Relaxed crystal structures

Mn5Fe4Co6Si5 (I-4), relaxed in r2SCAN:
{"group": "I-4", "cell": {"a": 8.804, "c": 5.565}, "sites": [["Mn", "2a", 0, 0, 0], ["Mn", "8g", 0.3997, 0.2007, 0.0009], ["Si", "2b", 0, 0, 0.5], ["Si", "8g", 0.3999, 0.2002, 0.4999], ["Fe", "8g", 0.1999, 0.0999, 0.2492], ["Co", "8g", 0.2002, 0.0999, 0.7501], ["Co", "2c", 0, 0.5, 0.25], ["Co", "2d", 0, 0.5, 0.75]]}

Mn4Fe5Co6Si5 (I-4), relaxed in r2SCAN:
{"group": "I-4", "cell": {"a": 8.802, "c": 5.561}, "sites": [["Fe", "2a", 0, 0, 0], ["Mn", "8g", 0.3994, 0.2009, 0.001], ["Si", "2b", 0, 0, 0.5], ["Si", "8g", 0.398, 0.1984, 0.4991], ["Fe", "8g", 0.199, 0.0994, 0.2483], ["Co", "8g", 0.1993, 0.0988, 0.752], ["Co", "2c", 0, 0.5, 0.25], ["Co", "2d", 0, 0.5, 0.75]]}

Mn4Fe4Co7Si5 (P1), relaxed in r2SCAN:
{"group": "P1", "cell": {"a": 8.833, "b": 6.839, "c": 5.542, "alpha": 66.1, "beta": 90.01, "gamma": 49.75}, "sites": [["Fe", "1a", 0, 0, 0], ["Mn", "1a", 0.1994, 0.3987, 0.8], ["Mn", "1a", 0.8006, 0.5981, 0.1986], ["Mn", "1a", 0.5995, 0.1992, 0.3991], ["Mn", "1a", 0.3991, 0.799, 0.5986], ["Si", "1a", 0.0003, 0, 0.4973], ["Si", "1a", 0.1982, 0.395, 0.3001], ["Si", "1a", 0.8017, 0.6003, 0.7005], ["Si", "1a", 0.5959, 0.2026, 0.8974], ["Si", "1a", 0.4021, 0.7966, 0.1012], ["Fe", "1a", 0.1004, 0.1959, 0.1488], ["Co", "1a", 0.0993, 0.1967, 0.6526], ["Co", "1a", 0.9001, 0.8011, 0.3457], ["Co", "1a", 0.8995, 0.8034, 0.849], ["Co", "1a", 0.2974, 0.6, 0.4461], ["Co", "1a", 0.2965, 0.6023, 0.9495], ["Co", "1a", 0.7012, 0.3966, 0.0485], ["Co", "1a", 0.7023, 0.3965, 0.5531], ["Fe", "1a", 0.5001, -0.0017, 0.2503], ["Fe", "1a", 0.4993, -0.0016, 0.7503]]}

Fe2SiS4 (Fd-3m), relaxed in r2SCAN:
{"group": "Fd-3m", "origin": 2, "cell": {"a": 9.919}, "sites": [["Si", "8a", 0.125, 0.125, 0.125], ["Fe", "16d", 0.5, 0.5, 0.5], ["S", "32e", 0.2514, 0.2514, 0.2514]]}

Mn4Fe4Co7Si5 (R3m), relaxed in r2SCAN:
{"group": "R3m", "cell": {"a": 3.955, "c": 48.47}, "sites": [["Fe", "3a", 0, 0, 0], ["Fe", "3a", 0, 0, 0.0496], ["Si", "3a", 0, 0, 0.1001], ["Co", "3a", 0, 0, 0.1501], ["Mn", "3a", 0, 0, 0.1999], ["Co", "3a", 0, 0, 0.2497], ["Si", "3a", 0, 0, 0.2987], ["Fe", "3a", 0, 0, 0.349], ["Mn", "3a", 0, 0, 0.4003], ["Co", "3a", 0, 0, 0.4502], ["Si", "3a", 0, 0, 0.5], ["Co", "3a", 0, 0, 0.5499], ["Mn", "3a", 0, 0, 0.6], ["Fe", "3a", 0, 0, 0.6515], ["Si", "3a", 0, 0, 0.7018], ["Co", "3a", 0, 0, 0.7507], ["Mn", "3a", 0, 0, 0.8002], ["Co", "3a", 0, 0, 0.8501], ["Si", "3a", 0, 0, 0.8998], ["Co", "3a", 0, 0, 0.9501]]}
